Relaxed surfaces of BaIrO3 (Pnma)

Miller indices refer to the conventional cell with roughly a = 5.2 Å, b = 5.8 Å, c = 9.9 Å. A slab's termination, or an adsorbate's site, needn't be the most stable one. Unless it was free, the lattice is the bulk crystal's, which may come from another functional.

A (011) slab (12 Ba, 12 Ir and 36 O atoms, net moment 1.6 μB), relaxed in r2SCAN:
60
Lattice="5.1768 0 0 0 11.494 0 0 0 29.1486" pbc="T T F"
O 3.427 2.948 8.025
O 4.338 8.695 8.025
Ba 3.885 0.081 8.145
Ba 3.88 5.828 8.145
O 0.812 1.544 8.871
O 0.809 4.364 8.865
O 1.776 7.291 8.871
O 1.78 10.111 8.865
Ir 2.112 2.955 9.536
Ir 0.476 8.702 9.536
Ir 4.714 2.953 9.57
Ir 3.051 8.7 9.57
O 3.396 1.569 10.3
O 3.397 4.343 10.293
O 4.37 7.316 10.3
O 4.368 10.09 10.293
O 0.838 2.956 11.116
O 1.751 8.703 11.116
Ba 1.323 0.086 11.296
Ba 1.265 5.833 11.296
Ba 3.868 2.995 12.898
Ba 3.897 8.742 12.898
O 4.356 0.126 13.012
O 3.41 5.873 13.012
O 1.779 1.491 13.802
O 0.813 4.503 13.824
O 0.809 7.238 13.802
O 1.776 10.25 13.824
Ir 0.473 0.13 14.572
Ir 3.061 0.128 14.576
Ir 2.116 5.877 14.572
Ir 4.704 5.875 14.576
O 4.364 1.502 15.325
O 3.398 4.514 15.346
O 3.401 7.249 15.325
O 4.367 10.261 15.346
O 1.767 0.132 16.136
O 0.821 5.879 16.136
Ba 1.309 3.01 16.251
Ba 1.28 8.757 16.251
Ba 3.912 0.172 17.853
Ba 3.853 5.919 17.853
O 4.339 3.049 18.033
O 3.426 8.796 18.033
O 1.781 4.437 18.848
O 0.807 10.184 18.848
O 1.78 1.662 18.856
O 0.809 7.409 18.856
Ir 3.064 3.05 19.613
Ir 0.463 3.052 19.578
Ir 2.126 8.799 19.578
Ir 4.701 8.797 19.613
O 4.368 1.641 20.284
O 4.365 4.462 20.277
O 3.397 7.388 20.284
O 3.4 10.209 20.277
Ba 1.297 0.177 21.003
Ba 1.292 5.924 21.003
O 1.75 3.057 21.124
O 0.839 8.804 21.124

A (001) slab (8 Ba, 8 Ir and 24 O atoms, net moment 0.7 μB), relaxed in r2SCAN:
40
Lattice="5.1768 0 0 0 5.7899 0 0 0 33.982" pbc="T T F"
O 1.74 1.447 8.002
Ba 1.336 4.342 8.154
O 4.354 0.039 8.837
O 4.354 2.856 8.837
Ir 0.449 1.447 9.544
Ir 3.054 1.447 9.513
O 1.765 0.066 10.281
O 1.765 2.829 10.281
O 4.331 1.447 11.092
Ba 3.871 4.342 11.249
Ba 1.279 1.447 12.858
O 0.814 4.342 12.948
O 3.399 2.986 13.735
O 3.399 5.699 13.735
Ir 2.113 4.342 14.513
Ir 4.702 4.342 14.514
O 0.813 2.989 15.29
O 0.813 5.696 15.29
O 3.4 4.342 16.072
Ba 3.87 1.447 16.155
Ba 1.307 4.342 17.827
O 1.777 1.447 17.91
O 4.364 0.094 18.692
O 4.364 2.801 18.692
Ir 0.475 1.447 19.468
Ir 3.063 1.447 19.469
O 1.777 0.091 20.247
O 1.777 2.804 20.247
O 4.362 1.447 21.034
Ba 3.897 4.342 21.124
Ba 1.306 1.447 22.733
O 0.846 4.342 22.89
O 3.412 2.961 23.701
O 3.412 5.723 23.701
Ir 4.728 4.342 24.438
Ir 2.122 4.342 24.469
O 0.823 2.934 25.145
O 0.823 5.751 25.145
Ba 3.841 1.447 25.828
O 3.437 4.342 25.98

A (111) slab (12 Ba, 12 Ir and 36 O atoms, net moment 3.4 μB), relaxed in r2SCAN:
60
Lattice="7.7667 0 0 3.4506 10.6528 0 0 0 26.6171" pbc="T T F"
O 1.843 0.763 7.309
O 2.41 7.112 7.411
Ir 8.847 6.608 8.389
O 7.814 4.803 8.765
O 6.851 7.224 8.77
Ir 2.025 0.807 8.997
O 0.04 0.025 9.162
Ba 4.279 7.845 9.332
O 3.726 1.462 9.427
Ba 6.19 2.542 9.554
O 4.873 5.045 9.799
Ir 6.794 5.788 10.105
Ba 8.053 9.331 10.128
Ba 2.306 4.088 10.223
O 8.599 6.518 10.414
O 1.157 1.745 10.589
O 5.5 10.143 10.559
Ir 0.178 0.054 11.096
O 6.067 0.746 11.533
O 6.922 4.281 11.516
O 5.841 6.934 11.509
O 10.521 8.911 11.482
Ir 5.072 5.081 11.826
O 4.244 3.254 12.171
O 3.209 5.798 12.215
O 7.72 9.212 12.757
Ba 2.854 1.054 12.942
Ir 9.604 9.964 12.971
O 0.254 0.073 13.144
Ba 8.41 6.356 13.074
O 1.477 3.589 13.473
Ba 4.539 7.959 13.543
Ir 3.344 4.352 13.646
Ba 6.644 2.609 13.676
O 5.228 5.104 13.86
O 5.254 0.408 14.447
O 9.739 8.517 14.402
Ir 7.877 9.235 14.791
O 3.431 2.917 15.084
O 2.428 5.405 15.135
O 7.107 7.381 15.108
O 6.027 10.035 15.101
Ir 1.553 3.609 15.521
O 8.341 1.917 16.029
O 7.448 4.172 16.058
O 4.35 7.798 16.203
Ba 10.642 10.227 16.394
Ba 4.895 4.984 16.489
Ir 6.155 8.527 16.512
O 8.075 9.271 16.818
Ba 3.308 1.121 17.063
O 5.772 2.2 17.19
Ba 8.67 6.47 17.285
O 1.691 3.637 17.455
Ir 7.473 2.855 17.62
O 6.097 7.091 17.847
O 5.134 9.512 17.852
Ir 4.102 7.708 18.228
O 2.772 7.204 19.207
O 7.655 2.899 19.308

A (102) slab (12 Ba, 12 Ir and 36 O atoms, net moment 3.4 μB), relaxed in r2SCAN:
60
Lattice="5.7899 0 0 0 14.3453 0 0 0 26.5259" pbc="T T F"
O 0.162 3.444 6.825
Ir 1.284 3.146 8.071
O 2.541 4.487 8.127
O 0.104 1.48 8.637
O 2.608 1.694 8.589
O 4.325 11.046 8.599
O 4.359 7.366 9.123
Ba 1.534 6.616 9.338
Ir 4.338 9.476 9.39
Ba 4.292 13.814 9.436
Ba 4.261 3.495 9.853
O 1.434 13.321 9.887
Ir 1.39 1.044 10.014
O 1.359 3.038 10.109
Ba 1.442 10.656 10.378
O 3.07 8.636 10.802
O 5.606 8.659 10.813
Ir 4.354 7.146 11.074
O 2.984 5.626 11.317
O 5.72 5.639 11.318
O 0.067 0.543 11.509
O 2.743 0.604 11.487
Ir 1.434 13.478 11.906
O 0.036 12.024 12.254
O 2.847 12.039 12.265
O 4.335 3.209 12.512
Ir 4.349 5.21 12.767
Ba 1.44 2.804 12.858
O 4.353 7.188 13.139
Ba 4.335 9.911 13.127
Ba 1.451 6.966 13.329
O 1.433 9.689 13.316
Ba 4.346 14.073 13.598
Ir 1.437 11.667 13.688
O 1.451 13.668 13.943
O 2.938 4.837 14.19
O 5.749 4.852 14.201
Ir 4.352 3.399 14.549
O 5.719 1.989 14.946
O 3.043 1.928 14.969
O 0.066 11.238 15.137
O 2.802 11.251 15.139
Ir 1.431 9.731 15.381
O 0.18 8.218 15.642
O 2.715 8.241 15.653
Ba 4.344 6.221 16.078
O 4.426 13.839 16.346
Ir 4.396 1.488 16.441
O 4.352 3.556 16.568
Ba 1.524 13.382 16.603
Ba 1.494 3.063 17.02
Ir 1.447 7.401 17.065
Ba 4.252 10.261 17.118
O 1.427 9.511 17.333
O 5.682 1.051 17.819
O 3.178 0.837 17.866
O 1.46 5.831 17.857
O 3.245 12.39 18.328
Ir 4.502 13.731 18.385
O 5.623 13.433 19.631

A (110) slab (12 Ba, 12 Ir and 36 O atoms, net moment 3.6 μB), relaxed in r2SCAN:
60
Lattice="7.7667 0 0 0 9.9292 0 0 0 26.7914" pbc="T T F"
O 6.763 7.81 6.955
O 0.114 3.089 7.184
Ir 5.417 7.649 8.033
O 3.408 8.309 8.195
Ir 0.321 2.456 8.746
Ba 0.824 8.964 8.661
Ba 4.487 0.803 8.784
O 2.025 1.681 8.896
O 4.369 6.093 9.018
O 6.124 3.121 9.198
O 7.242 1.015 9.913
O 1.447 6.61 9.947
Ir 3.362 7.46 9.965
O 5.165 8.272 9.962
Ba 2.862 4.183 10.533
Ba 6.649 5.734 10.492
O 0.362 3.128 10.669
O 2.475 9.033 10.939
Ir 6.258 2.424 11.002
O 4.355 1.677 11.22
O 3.471 6.618 11.826
Ir 1.617 7.422 11.814
O 7.528 8.22 11.849
O 5.33 3.934 12.026
Ba 1.111 0.845 12.396
Ba 4.953 9.055 12.533
O 0.73 5.843 12.712
O 6.298 1.693 12.91
Ir 4.431 2.45 13.074
O 2.555 3.256 13.102
Ir 7.658 7.414 13.717
O 1.767 8.22 13.69
O 5.791 6.657 13.881
O 3.592 0.878 14.079
Ba 7.136 4.09 14.259
Ba 3.211 5.81 14.395
O 6.758 8.899 14.766
O 4.561 3.255 14.942
O 0.851 1.654 14.965
Ir 2.705 2.458 14.978
O 7.734 6.641 15.572
Ir 5.831 7.389 15.79
O 1.847 4.069 15.853
O 3.96 8.093 16.122
Ba 5.44 0.769 16.299
Ba 1.46 9.147 16.258
O 2.875 1.645 16.844
Ir 0.96 2.496 16.827
O 6.924 3.307 16.829
O 4.847 5.98 16.878
O 5.965 8.086 17.593
O 7.72 1.128 17.773
O 2.297 6.645 17.895
Ba 7.602 5.768 18.007
Ir 4.002 7.421 18.045
Ba 3.498 3.999 18.13
O 0.914 3.345 18.596
Ir 6.672 2.685 18.758
O 4.208 8.054 19.607
O 5.325 2.845 19.836

A (102) slab (12 Ba, 12 Ir and 36 O atoms, net moment 6 μB), relaxed in r2SCAN with the first 24 atoms held:
60
Lattice="5.7899 0 0 0 14.3453 0 0 0 26.5496" pbc="T T F"
O 0.106 4.415 11.507
O 2.789 4.415 11.507
O 3.001 9.33 11.483
O 5.684 9.33 11.483
Ir 1.447 2.94 11.83
O 0.106 1.453 12.158
O 2.789 1.453 12.158
O 4.342 6.931 12.715
Ba 1.447 6.531 12.984
Ir 4.342 8.94 12.954
Ba 4.342 13.679 13.007
O 4.342 10.961 13.178
O 1.447 13.393 13.396
Ir 1.447 1.069 13.619
Ba 4.342 3.478 13.589
Ba 1.447 10.675 13.566
O 1.447 3.078 13.858
O 3.001 8.555 14.415
O 5.684 8.555 14.415
Ir 4.342 7.069 14.743
O 0.106 0.679 15.09
O 2.789 0.679 15.09
O 3.001 5.594 15.066
O 5.684 5.594 15.066
O 0.265 7.216 6.858
Ir 1.347 6.905 8.131
O 2.613 8.222 8.213
O 0.405 12.942 8.201
O 2.675 5.444 8.633
O 0.159 5.254 8.665
O 4.172 0.315 9.145
O 4.599 10.828 9.174
Ba 1.608 10.466 9.29
Ir 4.719 12.899 9.287
Ba 4.363 3.168 9.492
O 1.479 2.753 9.796
Ir 1.445 4.807 10.037
Ba 4.305 7.245 9.997
Ba 1.625 0.107 10.109
O 1.416 6.785 10.188
O 3.21 12.418 10.668
O 5.735 12.238 10.839
Ir 4.38 10.811 11.148
O 3.091 12.267 15.418
Ir 1.547 13.443 15.426
O 0.212 11.979 15.794
O 4.338 3.237 16.243
Ba 4.162 10.016 16.309
Ba 1.441 2.916 16.449
Ir 4.339 5.199 16.542
O 4.334 7.261 16.785
Ba 4.385 14.052 17.026
Ba 1.439 6.812 17.148
Ir 1.218 11.353 17.334
O 1.398 13.344 17.433
O 1.614 9.661 17.782
O 3.045 4.662 17.896
O 5.628 4.662 17.901
Ir 4.335 3.02 18.252
O 4.336 1.572 19.187

A (201) slab (20 Ba, 20 Ir and 60 O atoms, net moment 3.6 μB), relaxed in r2SCAN:
100
Lattice="5.7899 0 0 0 20.5221 0 0 0 28.2335" pbc="T T F"
O 1.104 17.052 7.074
O 4.403 1.638 7.301
O 0.627 6.172 7.274
O 5.246 11.275 7.69
O 2.977 7.679 8.161
Ba 1.629 9.94 8.4
Ir 1.581 6.549 8.634
O 2.782 12.503 8.704
Ir 1.187 16.689 8.721
Ir 4.378 1.278 8.964
Ir 4.309 11.54 9.128
Ba 1.459 3.153 9.217
Ba 4.103 14.928 9.631
O 1.23 14.906 9.811
O 0.243 5.384 9.909
O 2.811 5.496 9.889
O 4.346 20.061 10.018
O 5.734 10.423 10.311
O 2.562 17.078 10.296
O 1.562 7.541 10.446
Ba 4.465 7.607 10.387
O 3.189 10.454 10.418
O 5.781 17.079 10.409
O 3.078 1.651 10.57
O 5.644 1.651 10.595
Ba 1.396 19.562 10.6
O 4.391 12.53 10.887
Ir 1.522 5.772 11.384
Ba 1.504 12.596 11.437
Ir 1.322 16.037 11.408
Ir 4.338 0.588 11.674
Ir 4.504 10.777 11.881
Ba 4.398 3.962 12.067
O 1.503 3.87 12.174
O 2.789 14.939 12.37
O 5.784 14.94 12.497
O 4.514 8.918 12.736
Ba 4.243 17.398 12.683
O 0.127 6.208 12.82
O 2.925 6.236 12.824
O 2.994 20.011 12.758
O 5.648 20.021 12.805
Ba 1.573 8.72 13.085
O 1.381 17.265 13.051
O 3.105 11.226 13.325
O 4.337 1.679 13.399
O 0.082 11.23 13.35
Ba 1.425 1.675 13.839
Ir 1.536 5.119 13.804
Ir 1.433 15.394 13.854
Ir 4.477 10.142 14.34
Ba 4.362 13.591 14.293
Ir 4.298 20.396 14.271
O 1.491 13.588 14.723
O 0.154 4.032 14.801
O 2.919 4.038 14.813
Ba 4.444 6.54 15.059
O 4.269 18.524 15.068
O 0.084 9.045 15.336
O 3.079 9.031 15.312
O 2.785 15.769 15.314
O 1.573 6.344 15.41
O 0.134 15.784 15.374
Ba 1.339 18.397 15.431
O 2.858 0.33 15.633
O 5.653 0.326 15.753
O 4.441 11.394 15.967
Ba 1.539 11.31 16.065
Ir 1.53 4.486 16.265
Ir 1.485 14.681 16.45
Ba 4.333 2.663 16.708
Ir 4.19 19.748 16.714
Ir 4.47 9.495 16.761
O 1.391 2.734 17.257
O 2.801 13.614 17.525
Ba 4.312 16.228 17.527
O 0.236 13.623 17.553
O 0.203 4.821 17.727
Ba 1.554 7.671 17.748
O 4.454 7.731 17.712
O 2.859 18.702 17.708
O 2.747 4.829 17.834
O 5.43 18.71 17.828
O 1.5 15.73 18.109
O 3.178 9.774 18.249
O 5.742 9.903 18.238
O 4.08 0.35 18.313
Ba 1.164 0.323 18.505
Ba 4.454 12.125 18.915
Ir 1.295 3.713 19.015
Ir 1.562 13.993 19.161
O 5.566 2.746 19.426
Ir 4.039 19.09 19.403
Ir 4.421 8.746 19.52
Ba 4.333 5.362 19.732
O 3.017 7.624 19.987
O 2.253 3.944 20.448
O 1.641 13.635 20.823
O 5.362 9.138 20.883
O 3.943 18.723 21.048

A (201) slab (20 Ba, 20 Ir and 60 O atoms, net moment 4.9 μB), relaxed in r2SCAN with the first 35 atoms held:
100
Lattice="5.7899 0 0 0 20.5221 0 0 0 28.3236" pbc="T T F"
Ba 4.342 3.979 11.929
O 1.447 3.938 12.41
O 0.106 14.947 12.601
O 2.789 14.947 12.601
O 4.342 8.991 12.711
Ba 4.342 17.422 12.759
O 3.001 19.998 12.909
O 5.684 19.998 12.909
O 0.106 6.215 12.999
O 2.789 6.215 12.999
Ba 1.447 8.791 13.15
O 1.447 17.222 13.198
O 3.001 11.265 13.308
O 5.684 11.265 13.308
O 4.342 1.752 13.499
Ba 1.447 1.712 13.979
Ir 1.447 5.127 14.047
Ir 1.447 15.385 14.046
Ir 4.342 10.171 14.366
Ba 4.342 13.587 14.434
Ir 4.342 20.436 14.367
O 1.447 13.546 14.915
O 0.106 4.033 15.106
O 2.789 4.033 15.106
O 4.342 18.599 15.215
Ba 4.342 6.508 15.264
O 3.001 9.084 15.414
O 5.684 9.084 15.414
O 0.106 15.823 15.504
O 2.789 15.823 15.504
O 1.447 6.308 15.703
Ba 1.447 18.399 15.655
O 3.001 0.351 15.813
O 5.684 0.351 15.813
O 4.342 11.36 16.003
O 1.737 17.021 7.176
O 0.48 6.107 7.432
O 3.578 11.351 7.653
O 3.633 1.997 7.9
O 2.822 7.651 8.249
O 0.465 0.686 8.332
Ba 1.523 9.937 8.389
O 0.26 12.563 8.649
Ir 1.448 6.514 8.776
Ir 1.643 16.681 8.825
Ir 4.657 1.196 9.049
Ir 4.543 11.598 9.081
Ba 1.538 3.079 9.157
Ba 4.559 14.98 9.646
O 1.595 14.924 9.916
O 2.717 5.506 10.032
O 0.163 5.356 10.074
O 4.53 20.073 10.149
O 3.11 10.483 10.283
Ba 4.337 7.649 10.415
O 5.646 10.491 10.361
O 0.264 17.106 10.389
O 2.823 17.083 10.496
Ba 1.494 19.676 10.496
O 3.171 1.611 10.599
O 1.444 7.531 10.573
O 5.687 1.617 10.742
O 4.445 12.578 10.842
Ba 1.48 12.631 11.47
Ir 1.488 16.056 11.531
Ir 1.437 5.774 11.551
Ir 4.36 0.578 11.832
Ir 4.337 10.823 11.845
Ba 1.446 11.31 16.269
Ir 1.456 4.472 16.542
Ir 1.449 14.712 16.574
Ir 4.339 9.517 16.848
Ba 4.371 2.655 16.903
Ir 4.369 19.781 16.863
O 1.552 2.702 17.514
O 0.167 13.623 17.631
O 2.733 13.625 17.63
O 4.33 7.731 17.702
Ba 4.352 16.238 17.713
Ba 1.428 7.684 17.901
O 5.69 18.747 17.902
O 2.778 4.825 17.999
O 3.125 18.734 17.975
O 0.219 4.865 18.123
O 1.45 15.733 18.248
O 3.068 9.84 18.337
O 5.596 9.834 18.35
O 4.443 0.374 18.489
Ba 1.617 0.331 18.788
Ba 4.343 12.097 19.039
Ir 1.582 3.794 19.273
Ir 1.453 13.949 19.27
Ir 4.316 8.58 19.563
Ir 4.486 19.113 19.583
O 2.996 2.788 19.927
Ba 4.338 5.186 20.188
O 0.777 4.164 20.834
O 1.459 13.54 20.926
O 4.296 7.782 21.098
O 4.564 18.734 21.227

A (210) slab (20 Ba, 20 Ir and 60 O atoms, net moment 3.8 μB), relaxed in r2SCAN:
100
Lattice="9.9292 0 0 0 12.6842 0 0 0 27.3315" pbc="T T F"
O 6.905 5.846 7.342
O 7.989 12.188 7.342
O 1.765 5.031 7.422
O 3.2 11.373 7.422
O 3.215 2.761 8.584
Ba 5.808 3.625 8.626
O 1.75 9.103 8.584
Ba 9.086 9.968 8.626
Ir 7.731 0.588 8.665
Ir 7.162 6.93 8.665
Ir 2.416 4.392 8.855
Ir 2.548 10.734 8.855
O 8.288 2.575 9.383
O 6.606 8.917 9.383
Ba 0.933 1.387 9.704
Ba 4.032 7.729 9.704
O 6.126 1.347 9.91
O 1.75 6.077 9.902
O 8.768 7.689 9.91
O 3.215 12.419 9.902
O 3.902 4.833 10.209
O 1.063 11.175 10.209
O 8.345 0.357 10.588
O 6.549 6.7 10.588
O 1.777 3.719 10.702
O 3.188 10.061 10.702
Ba 9.091 5.138 10.886
Ba 5.803 11.48 10.886
Ir 7.511 2.05 11.116
Ir 7.382 8.392 11.116
O 6.608 3.844 11.642
Ir 2.493 5.394 11.55
O 8.286 10.186 11.642
Ir 2.472 11.736 11.55
Ba 4.149 2.403 11.984
Ba 0.816 8.745 11.984
O 1.682 0.812 12.258
O 9.099 2.661 12.259
O 3.283 7.154 12.258
O 5.795 9.003 12.259
O 6.626 1.315 12.827
O 0.926 5.917 12.775
O 8.267 7.657 12.827
O 4.038 12.259 12.775
Ba 5.805 6.114 13.121
Ba 9.089 12.456 13.121
O 3.265 4.676 13.306
O 1.699 11.018 13.306
Ir 7.447 3.09 13.363
Ir 7.446 9.432 13.363
Ir 2.482 0.076 13.969
O 8.23 4.831 14.026
Ir 2.483 6.418 13.969
O 6.664 11.174 14.026
Ba 0.841 3.394 14.211
Ba 4.124 9.736 14.211
O 3.303 1.85 14.505
O 1.662 8.192 14.505
O 5.891 3.591 14.556
O 9.003 9.933 14.556
O 0.83 0.505 15.073
O 8.247 2.354 15.073
O 4.135 6.847 15.073
O 6.646 8.696 15.073
Ba 5.781 0.763 15.347
Ba 9.113 7.105 15.347
O 1.643 5.664 15.69
O 3.322 12.006 15.69
Ir 7.457 4.113 15.781
Ir 7.436 10.455 15.781
Ir 2.418 1.115 16.215
Ir 2.547 7.458 16.215
Ba 4.126 4.37 16.445
Ba 0.839 10.712 16.445
O 6.741 5.789 16.629
O 8.153 12.131 16.629
O 1.584 2.808 16.744
O 3.381 9.15 16.744
O 8.866 4.674 17.122
O 6.027 11.016 17.122
O 3.804 1.818 17.422
O 6.715 3.431 17.43
O 1.161 8.161 17.422
O 8.179 9.773 17.43
Ba 8.996 1.779 17.627
Ba 5.898 8.121 17.627
O 1.642 0.591 17.949
O 3.323 6.933 17.949
Ir 7.381 5.116 18.476
Ir 7.513 11.458 18.476
O 6.715 0.405 18.747
Ir 2.198 2.578 18.666
Ba 0.843 5.882 18.706
O 8.179 6.747 18.747
Ir 2.767 8.92 18.666
Ba 4.122 12.224 18.706
O 6.729 4.477 19.909
O 8.164 10.819 19.909
O 1.94 3.662 19.989
O 3.024 10.004 19.989

A (112) slab (16 Ba, 16 Ir and 48 O atoms, net moment 3.6 μB), relaxed in r2SCAN with the first 30 atoms held:
80
Lattice="7.7667 0 0 -0.8656 12.5763 0 0 0 28.037" pbc="T T F"
O 2.702 6.423 11.891
Ir 3.558 8.245 12.095
Ba 5.814 12.413 12.14
O 1.482 0.845 12.236
O 4.428 10.073 12.285
Ba 0.638 3.617 12.635
O 1.699 8.826 12.631
Ir 3.349 1.516 12.662
O 5.208 2.178 13.094
O -0.026 6.395 13.185
Ba 4.544 4.956 13.644
Ir 1.833 7.058 13.616
O 2.617 12.323 13.648
O 3.7 7.729 14.043
O -0.111 11.076 13.994
Ba 6.269 8.736 14.139
Ir 1.623 0.329 14.184
O 2.479 2.151 14.387
O 1.974 5.297 14.597
O 7.523 0.908 14.729
O 7.018 4.054 14.938
Ir 0.108 5.876 15.142
Ba 2.364 10.045 15.187
O 0.977 7.705 15.332
O 4.933 11.052 15.283
Ba 4.954 1.249 15.682
O 6.016 6.458 15.678
Ir 6.799 11.723 15.709
O 0.892 12.386 16.141
O 4.29 4.026 16.232
O 2.425 5.889 7.434
O 0.228 10.143 7.36
O 0.061 3.271 8.109
Ir 1.101 5.124 8.231
Ba 6.393 1.005 8.34
O 6.859 5.597 8.733
Ir -0.487 10.734 8.782
O 6.239 8.917 8.949
O 4.878 3.214 9.145
O 0.16 12.484 9.099
Ba 4.337 6.186 9.446
Ba 2.222 2.231 9.459
O 5.434 11.243 9.48
Ir 6.789 3.888 9.663
O 0.82 4.507 10.166
O 3.44 8.801 10.19
Ir 5.327 9.515 10.514
O 6.967 2.065 10.632
Ba 0.222 7.297 10.619
O -0.566 10.262 10.769
O 4.26 0.868 10.915
Ir 5.095 2.733 11.118
Ba 1.96 11.102 11.209
O 5.836 4.61 11.326
O 5.425 7.741 11.524
O 3.233 3.298 11.693
Ba 1.061 2.675 16.571
Ir 6.12 4.685 16.685
O 6.928 9.934 16.68
O 0.227 5.378 17.104
Ba 2.797 6.332 17.142
O 4.09 8.739 17.277
Ir 5.052 10.516 17.281
O 5.946 12.376 17.438
O 6.229 2.908 17.675
O 3.552 1.658 17.949
O 3.194 10.878 17.962
Ba 6.707 7.654 18.102
Ir 4.334 3.483 18.2
O 5.157 5.362 18.312
O 1.519 8.65 18.51
Ba 0.655 11.339 18.538
O 2.462 3.806 18.602
Ir 3.242 9.178 19.08
O 5.229 9.977 19.135
Ba 5.858 0.875 19.532
Ir 2.308 1.971 19.524
O 4.177 2.792 20.013
O 0.942 0.974 20.101
O 3.439 8.763 20.716
